Relaxed crystal structures

Ba3CaTi4O12 (Im-3m), relaxed in r2SCAN:
{"group": "Im-3m", "cell": {"a": 7.92}, "sites": [["Ca", "2a", 0, 0, 0], ["Ba", "6b", 0, 0.5, 0.5], ["Ti", "8c", 0.25, 0.25, 0.25], ["O", "24h", 0, 0.2471, 0.2471]]}

CaTi4Sn3O12 (R-3), relaxed in r2SCAN:
{"group": "R-3", "cell": {"a": 10.199, "c": 20.576}, "sites": [["Ca", "6c", 0, 0, 0.3938], ["Sn", "18f", 0.4971, -0.003, 0.3955], ["Ti", "6c", 0, 0, 0.165], ["Ti", "18f", 0.5004, -0.0022, 0.167], ["O", "18f", 0.835, 0.9863, 0.2182], ["O", "18f", 0.3352, 0.9906, 0.2192], ["O", "18f", 0.8315, 0.4912, 0.2191], ["O", "18f", 0.3313, 0.4793, 0.2182]]}

CaTi4Ge3O12 (R-3), relaxed in r2SCAN:
{"group": "R-3", "cell": {"a": 10.051, "c": 17.953}, "sites": [["Ca", "6c", 0, 0, 0.3619], ["Ge", "18f", 0.5063, 1.0129, 0.39], ["Ti", "6c", 0, 0, 0.1682], ["Ti", "18f", 0.498, -0.0048, 0.1592], ["O", "18f", 0.8352, 0.9914, 0.235], ["O", "18f", 0.3401, 1.0019, 0.2243], ["O", "18f", 0.8273, 0.4959, 0.22], ["O", "18f", 0.3351, 0.4853, 0.2258]]}

CaTi4Sn3O12 (P4mm), relaxed in r2SCAN:
{"group": "P4mm", "cell": {"a": 7.528, "c": 4.705}, "sites": [["Ca", "1a", 0, 0, -0.0065], ["Sn", "1b", 0.5, 0.5, -0.0729], ["Sn", "2c", 0.5, 0, -0.0458], ["Ti", "4d", 0.2432, 0.2432, 0.535], ["O", "4d", 0.2215, 0.2215, 0.1742], ["O", "4e", 0.2532, 0, 0.6684], ["O", "4f", 0.2516, 0.5, 0.6599]]}

CaTi4Sn3O12 (P21/m), relaxed in r2SCAN:
{"group": "P2_1/m", "cell": {"a": 12.576, "b": 3.727, "c": 12.223, "beta": 89.61}, "sites": [["Ca", "2e", 0.9354, 0.25, 0.8975], ["Sn", "2e", 0.6039, 0.25, 0.9224], ["Sn", "2e", 0.5714, 0.25, 0.6102], ["Sn", "2e", 0.8876, 0.25, 0.5726], ["Ti", "2e", 0.2161, 0.25, 0.9015], ["Ti", "2e", 0.6084, 0.25, 0.2135], ["Ti", "2e", 0.2868, 0.25, 0.6083], ["Ti", "2e", 0.8972, 0.25, 0.2818], ["O", "2e", 0.3552, 0.25, 0.7746], ["O", "2e", 0.7252, 0.25, 0.3528], ["O", "2e", 0.1454, 0.25, 0.7334], ["O", "2e", 0.7719, 0.25, 0.1377], ["O", "2e", 0.3104, 0.25, 0.013], ["O", "2e", 0.4966, 0.25, 0.3044], ["O", "2e", 0.1969, 0.25, 0.4946], ["O", "2e", 0.0115, 0.25, 0.199], ["O", "2e", 0.0951, 0.25, 0.9796], ["O", "2e", 0.539, 0.25, 0.0806], ["O", "2e", 0.4177, 0.25, 0.5401], ["O", "2e", 0.9586, 0.25, 0.4178]]}

CaTi4Sn3O12 (P-1), relaxed in r2SCAN:
{"group": "P-1", "cell": {"a": 12.574, "b": 3.775, "c": 12.178, "alpha": 90.62, "beta": 89.3, "gamma": 89.63}, "sites": [["Ca", "2i", 0.9335, 0.2454, 0.899], ["Sn", "2i", 0.6022, 0.3545, 0.9171], ["Sn", "2i", 0.5736, 0.1525, 0.6093], ["Sn", "2i", 0.8915, 0.3698, 0.5771], ["Ti", "2i", 0.215, 0.2354, 0.9016], ["Ti", "2i", 0.612, 0.2692, 0.2133], ["Ti", "2i", 0.285, 0.2262, 0.6105], ["Ti", "2i", 0.8959, 0.2653, 0.2799], ["O", "2i", 0.3524, 0.2283, 0.7774], ["O", "2i", 0.7247, 0.2749, 0.3514], ["O", "2i", 0.1444, 0.231, 0.7315], ["O", "2i", 0.7769, 0.2656, 0.1379], ["O", "2i", 0.3055, 0.2351, 0.0146], ["O", "2i", 0.4988, 0.2724, 0.3014], ["O", "2i", 0.1991, 0.2199, 0.4956], ["O", "2i", 0.0116, 0.2615, 0.1991], ["O", "2i", 0.0927, 0.245, 0.9787], ["O", "2i", 0.5419, 0.2923, 0.0794], ["O", "2i", 0.4175, 0.2059, 0.5417], ["O", "2i", 0.9588, 0.2952, 0.4179]]}

CaTi4Sn3O12 (Pmmn), relaxed in r2SCAN:
{"group": "Pmmn", "origin": 2, "cell": {"a": 14.964, "b": 7.496, "c": 4.909}, "sites": [["Ca", "2a", 0.25, 0.25, 0.3926], ["Sn", "2b", 0.25, 0.75, 0.3051], ["Sn", "4f", 0.03, 0.25, 0.4453], ["Ti", "8g", 0.1248, 0.0055, 0.9448], ["O", "8g", 0.1315, 0.0612, 0.5946], ["O", "4c", 0, 0, 0], ["O", "4e", 0.25, 1.0123, 0.0783], ["O", "4f", 0.12, 0.25, 0.1082], ["O", "4f", 0.1375, 0.75, 0.011]]}

CaTi4SnGe2O12 (Pmmn), relaxed in r2SCAN:
{"group": "Pmmn", "origin": 2, "cell": {"a": 14.918, "b": 7.453, "c": 4.856}, "sites": [["Ca", "2a", 0.25, 0.25, 0.3867], ["Sn", "2b", 0.25, 0.75, 0.2955], ["Ge", "4f", 0.0436, 0.25, 0.4382], ["Ti", "8g", 0.1223, 0.0046, 0.9378], ["O", "8g", 0.128, 0.0687, 0.5837], ["O", "4c", 0, 0, 0], ["O", "4e", 0.25, 1.0143, 0.0663], ["O", "4f", 0.1178, 0.25, 0.1146], ["O", "4f", 0.1378, 0.75, 0.0004]]}

CaTi4Sn3O12 (Pmmn), relaxed in r2SCAN:
{"group": "Pmmn", "origin": 2, "cell": {"a": 29.958, "b": 7.513, "c": 4.831}, "sites": [["Ca", "4f", 0.1283, 0.25, 0.3968], ["Sn", "4f", 0.1238, 0.75, 0.3328], ["Sn", "4f", 0.0159, 0.25, 0.443], ["Sn", "2a", 0.25, 0.25, 0.3544], ["Sn", "2b", 0.25, 0.75, 0.3286], ["Ti", "8g", 0.0624, 0.0036, 0.9445], ["Ti", "8g", 0.1854, 0.0068, 0.9401], ["O", "8g", 0.0665, 0.0597, 0.5896], ["O", "8g", 0.18, 0.0283, 0.5887], ["O", "4c", 0, 0, 0], ["O", "8g", 0.1252, 0.0069, 0.0791], ["O", "4e", 0.25, 0.9906, 0.0645], ["O", "4f", 0.0613, 0.25, 0.1034], ["O", "4f", 0.0683, 0.75, 0.01], ["O", "4f", 0.1907, 0.25, 0.0734], ["O", "4f", 0.1857, 0.75, 0.0685]]}

CaTi4Sn3O12 (P-1), relaxed in PBEsol:
{"group": "P-1", "cell": {"a": 12.315, "b": 3.756, "c": 12.086, "alpha": 89.26, "beta": 88.62, "gamma": 89.66}, "sites": [["Ca", "2i", 0.1835, 0.0128, 0.1722], ["Sn", "2i", 0.8666, 0.125, 0.1537], ["Sn", "2i", 0.3408, 0.5661, 0.3706], ["Sn", "2i", 0.3466, 0.5509, 0.6815], ["Ti", "2i", 0.4727, -0.0063, 0.1466], ["Ti", "2i", 0.6513, 0.4983, 0.0174], ["Ti", "2i", 0.957, 0.4972, 0.6431], ["Ti", "2i", 0.1398, -0.0026, 0.544], ["O", "2i", 0.6099, -0.0039, 0.0128], ["O", "2i", 0.573, -0.0167, 0.2519], ["O", "2i", 0.3513, -0.0204, 0.2335], ["O", "2i", 0.4766, 0.4942, 0.1076], ["O", "2i", 0.2329, 0.5113, 0.0686], ["O", "2i", 0.7239, 0.4778, 0.153], ["O", "2i", 0.0998, 0.4952, 0.5361], ["O", "2i", 0.0197, 0.5067, 0.7754], ["O", "2i", 0.8173, 0.4907, 0.6977], ["O", "2i", 0.9644, -0.002, 0.6056], ["O", "2i", 0.7382, 0.0105, 0.5351], ["O", "2i", 0.1932, -0.032, 0.6844]]}

CaTi4Sn3O12 (P-1), relaxed in PBEsol:
{"group": "P-1", "cell": {"a": 12.504, "b": 3.751, "c": 12.097, "alpha": 90.62, "beta": 89.4, "gamma": 89.82}, "sites": [["Ca", "2i", 0.9336, 0.2446, 0.8995], ["Sn", "2i", 0.6, 0.3318, 0.9151], ["Sn", "2i", 0.5749, 0.1776, 0.6084], ["Sn", "2i", 0.8921, 0.35, 0.5784], ["Ti", "2i", 0.2166, 0.2391, 0.903], ["Ti", "2i", 0.6111, 0.2641, 0.2145], ["Ti", "2i", 0.2839, 0.2301, 0.6094], ["Ti", "2i", 0.8962, 0.2628, 0.2789], ["O", "2i", 0.3527, 0.2332, 0.778], ["O", "2i", 0.7243, 0.2707, 0.3518], ["O", "2i", 0.1448, 0.234, 0.731], ["O", "2i", 0.7766, 0.262, 0.1376], ["O", "2i", 0.3056, 0.24, 0.0185], ["O", "2i", 0.4963, 0.2678, 0.3019], ["O", "2i", 0.1986, 0.2214, 0.4924], ["O", "2i", 0.0136, 0.2618, 0.1988], ["O", "2i", 0.0925, 0.2465, 0.9786], ["O", "2i", 0.541, 0.2827, 0.0798], ["O", "2i", 0.4168, 0.215, 0.5406], ["O", "2i", 0.9593, 0.2888, 0.4171]]}

CaMg3Si4O12 (P2/c), relaxed in r2SCAN:
{"group": "P2/c", "cell": {"a": 9.828, "b": 8.815, "c": 5.301, "beta": 108.74}, "sites": [["Ca", "2e", 0, 0.2965, 0.25], ["Mg", "2e", 0, 0.9109, 0.25], ["Mg", "2f", 0.5, 0.7663, 0.25], ["Mg", "2f", 0.5, 0.4032, 0.25], ["Si", "4g", 0.2936, 0.0905, 0.2839], ["Si", "4g", 0.7862, 0.5953, 0.233], ["O", "4g", 0.1206, 0.089, 0.1612], ["O", "4g", 0.6138, 0.5938, 0.1434], ["O", "4g", 0.3723, 0.2518, 0.3517], ["O", "4g", 0.8644, 0.7531, 0.3151], ["O", "4g", 0.3559, -0.0109, 0.0837], ["O", "4g", 0.8475, 0.5127, 0.0078]]}

CaTi4Sn3O12 (I4mm), relaxed in r2SCAN:
{"group": "I4mm", "cell": {"a": 7.525, "c": 9.233}, "sites": [["Ca", "2a", 0, 0, -0.0001], ["Ti", "8c", 0.2476, 0.2476, 0.2835], ["Sn", "2a", 0, 0, 0.5018], ["Sn", "4b", 0, 0.5, 0.4963], ["O", "8c", 0.2157, 0.2157, 0.1009], ["O", "8d", 0.2432, 0, 0.3632], ["O", "8d", 0.2604, 0, 0.8333]]}
